Relaxed structures: BaZr0.5Ti0.5O3/Ba0.5Pb0.5Zr0.75Ti0.25O3 on BaZrO3(001)

Each layer is strained to the substrate's lattice, and an alloy is one ordered cell. In a superlattice, the layers' middles were held while the interfaces relaxed.

Bulk Ba0.5Pb0.5Zr0.75Ti0.25O3, strained in its (001) plane, started from a⁻a⁻c⁻ tilts (Ba0.5Pb0.5Zr0.75Ti0.25O3), relaxed in r2SCAN:
{"group": "P-1", "cell": {"a": 5.947, "b": 5.947, "c": 8.194, "alpha": 90.01, "beta": 90.45, "gamma": 90.0}, "sites": [["Ba", "2i", 0.4922, 0, 0.7467], ["O", "2i", 0.0272, 0.0075, 0.7482], ["O", "2i", 0.2486, 0.2538, 0.0236], ["O", "2i", 0.2575, 0.2579, 0.4814], ["O", "2i", 0.2581, 0.7424, 0.4891], ["O", "2i", 0.2603, 0.7581, 0.0137], ["O", "2i", 0.4998, 0.4931, 0.7389], ["Pb", "2i", 0.068, 0.4969, 0.2611], ["Ti", "1h", 0.5, 0.5, 0.5], ["Zr", "1a", 0, 0, 0], ["Zr", "1b", 0, 0, 0.5], ["Zr", "1e", 0.5, 0.5, 0]]}

A superlattice of the two layers (18 Ba, 72 O, 6 Pb, 10 Ti and 14 Zr atoms), relaxed in r2SCAN:
120
Lattice="5.947 0 0 0 5.947 0 0.1752 0.002 48.7379" pbc="T T T"
O 1.623 4.411 0.006
Zr 5.922 5.888 0.03
O 4.535 1.51 0.103
Ti 2.833 2.957 0.055
O 4.504 4.464 0.078
Ba 2.966 5.919 2.049
O 0.213 0.127 2.057
Pb 5.497 2.792 2.05
O 3.109 2.947 2.064
O 4.614 1.57 3.994
O 4.508 4.464 3.982
Ti 2.874 2.945 4.105
Zr 0.017 5.805 4.067
O 1.718 1.527 4.184
O 1.658 4.417 4.157
Pb 5.746 2.673 5.948
O 3.306 2.965 6.028
O 5.843 0.173 6.103
Ba 2.998 5.921 6.137
O 1.539 1.512 8
O 1.614 4.512 8.086
Zr 0.064 0.001 8.194
Zr 3.038 2.974 8.194
O 4.461 1.437 8.302
O 4.536 4.436 8.388
O 0.239 0.049 10.258
Ba 3.008 0 10.27
O 3.054 2.931 10.333
Pb 5.624 2.993 10.335
O 4.511 4.414 12.138
O 4.507 1.533 12.206
Zr 0.096 0.001 12.291
Ti 3.07 2.975 12.291
O 1.628 1.535 12.444
O 1.632 4.416 12.377
Pb 0.515 2.956 14.248
O 3.085 3.018 14.25
Ba 3.131 0.002 14.313
O 5.9 5.9 14.325
O 1.641 1.437 16.257
O 1.523 4.367 16.338
Zr 0.122 0.033 16.376
Zr 3.2 2.993 16.391
O 4.538 1.459 16.48
O 4.453 4.56 16.451
Ba 3.133 0.051 18.454
O 2.894 3.002 18.539
O 0.213 5.764 18.464
Pb 0.515 3.261 18.564
O 4.483 1.533 20.443
O 4.417 4.44 20.441
Zr 0.168 0.138 20.496
Ti 3.295 3.016 20.495
O 1.534 4.383 20.549
O 1.629 1.483 20.554
Ba 3.169 0.038 22.522
O 3.017 2.999 22.501
Pb 0.634 3.165 22.496
O 5.949 5.816 22.512
Zr 0.216 0.061 24.537
O 1.633 1.485 24.499
Ti 3.298 2.994 24.521
O 1.603 4.434 24.472
O 4.513 1.538 24.556
O 4.479 4.41 24.597
O 3.074 2.942 26.466
Ba 0.22 3.044 26.527
Ba 3.143 0.032 26.559
O 0.143 5.918 26.624
Ti 0.17 0.125 28.571
O 1.58 1.409 28.573
O 4.679 1.412 28.565
Zr 3.149 3.06 28.562
O 1.639 4.459 28.571
O 4.632 4.451 28.563
O 0.159 5.924 30.523
Ba 3.147 0.025 30.599
Ba 0.173 3.019 30.593
O 3.142 2.947 30.659
Zr 0.176 0.002 32.613
O 1.7 1.526 32.612
O 4.599 1.526 32.613
Ti 3.149 2.975 32.613
O 1.7 4.425 32.612
O 4.599 4.425 32.613
Ba 3.149 0.002 34.628
Ba 0.176 2.975 34.628
O 3.149 2.975 34.558
O 0.176 0.002 34.698
Ti 0.176 0.002 36.644
O 1.625 1.451 36.644
O 4.673 1.451 36.644
Zr 3.149 2.975 36.644
O 1.625 4.5 36.644
O 4.673 4.5 36.644
O 0.175 0.002 38.59
Ba 3.149 0.002 38.66
Ba 0.175 2.976 38.66
O 3.149 2.976 38.729
O 4.648 1.502 40.695
O 1.753 1.553 40.691
Ti 3.049 2.967 40.692
O 1.746 4.405 40.682
O 4.654 4.449 40.688
Zr 6.053 5.934 40.687
O 3.181 3.008 42.645
Ba 6.09 2.925 42.713
Ba 3.137 5.923 42.709
O 0.236 0.022 42.78
O 1.676 1.499 44.746
O 4.671 1.486 44.726
Zr 3.146 2.893 44.744
O 1.633 4.533 44.748
O 4.731 4.543 44.725
Ti 0.185 5.828 44.73
O 0.216 0.03 46.681
Ba 3.166 5.92 46.745
Ba 6.085 2.907 46.775
O 3.245 3.006 46.838
O 1.83 1.54 48.703
